Relaxed crystal structures

Tl2Cu2ZrTe4 (C222), relaxed in HSE06:
{"group": "C222", "cell": {"a": 6.165, "b": 14.471, "c": 6.172}, "sites": [["Tl", "4k", 0.25, 0.25, 0.2225], ["Cu", "2a", 0, 0, 0], ["Cu", "2c", 0.5, 0, 0.5], ["Zr", "2b", 0, 0.5, 0], ["Te", "8l", 0.2427, 0.1067, 0.7424]]}

Cu2HgSiTe4 (I-42m), relaxed in HSE06:
{"group": "I-42m", "cell": {"a": 6.149, "c": 11.927}, "sites": [["Cu", "4d", 0, 0.5, 0.25], ["Hg", "2a", 0, 0, 0], ["Si", "2b", 0, 0, 0.5], ["Te", "8i", 0.2281, 0.2281, 0.3673]]}
